Relaxed crystal structures

EuMg2Si2 (P4/mmm), relaxed in r2SCAN:
{"group": "P4/mmm", "cell": {"a": 4.296, "c": 5.831}, "sites": [["Eu", "1a", 0, 0, 0], ["Mg", "2e", 0, 0.5, 0.5], ["Si", "2h", 0.5, 0.5, 0.1968]]}

MgRuIrSi (F-43m), relaxed in r2SCAN:
{"group": "F-43m", "cell": {"a": 5.955}, "sites": [["Mg", "4b", 0.5, 0.5, 0.5], ["Ru", "4c", 0.25, 0.25, 0.25], ["Ir", "4d", 0.75, 0.75, 0.75], ["Si", "4a", 0, 0, 0]]}

Mg2Ru3IrSi2 (P-4m2), relaxed in r2SCAN:
{"group": "P-4m2", "cell": {"a": 4.21, "c": 5.95}, "sites": [["Ir", "1a", 0, 0, 0], ["Ru", "1b", 0.5, 0.5, 0], ["Ru", "1c", 0.5, 0.5, 0.5], ["Ru", "1d", 0, 0, 0.5], ["Si", "2g", 0, 0.5, 0.2544], ["Mg", "2g", 0, 0.5, 0.7495]]}

MgTa2Si2 (P4/mbm), relaxed in r2SCAN:
{"group": "P4/mbm", "cell": {"a": 6.77, "c": 3.447}, "sites": [["Ta", "4h", 0.1648, 0.6648, 0.5], ["Mg", "2a", 0, 0, 0], ["Si", "4g", 0.3721, 0.8721, 0]]}

Mg2Ru4IrSi3 (R3m), relaxed in r2SCAN:
{"group": "R3m", "cell": {"a": 4.172, "c": 25.906}, "sites": [["Si", "3a", 0, 0, 0], ["Ru", "3a", 0, 0, 0.1067], ["Si", "3a", 0, 0, 0.2059], ["Ru", "3a", 0, 0, 0.3028], ["Mg", "3a", 0, 0, 0.403], ["Ru", "3a", 0, 0, 0.5016], ["Mg", "3a", 0, 0, 0.6006], ["Ir", "3a", 0, 0, 0.7014], ["Si", "3a", 0, 0, 0.799], ["Ru", "3a", 0, 0, 0.8969]]}

Mg2Os4IrSi3 (R3m), relaxed in r2SCAN:
{"group": "R3m", "cell": {"a": 4.194, "c": 26.044}, "sites": [["Si", "3a", 0, 0, 0], ["Os", "3a", 0, 0, 0.1086], ["Si", "3a", 0, 0, 0.2071], ["Os", "3a", 0, 0, 0.3033], ["Mg", "3a", 0, 0, 0.403], ["Os", "3a", 0, 0, 0.5023], ["Mg", "3a", 0, 0, 0.602], ["Ir", "3a", 0, 0, 0.7025], ["Si", "3a", 0, 0, 0.7999], ["Os", "3a", 0, 0, 0.8974]]}

Mg2Ru3Ir2Si3 (R-3m), relaxed in r2SCAN:
{"group": "R-3m", "cell": {"a": 4.172, "c": 25.917}, "sites": [["Si", "3a", 0, 0, 0], ["Ru", "6c", 0, 0, 0.1035], ["Si", "6c", 0, 0, 0.2021], ["Ir", "6c", 0, 0, 0.301], ["Mg", "6c", 0, 0, 0.4021], ["Ru", "3b", 0, 0, 0.5]]}

Mg2Ru4IrSi3 (R-3m), relaxed in r2SCAN:
{"group": "R-3m", "cell": {"a": 4.21, "c": 25.713}, "sites": [["Ir", "3a", 0, 0, 0], ["Si", "6c", 0, 0, 0.0974], ["Ru", "6c", 0, 0, 0.1943], ["Mg", "6c", 0, 0, 0.2997], ["Ru", "6c", 0, 0, 0.4077], ["Si", "3b", 0, 0, 0.5]]}
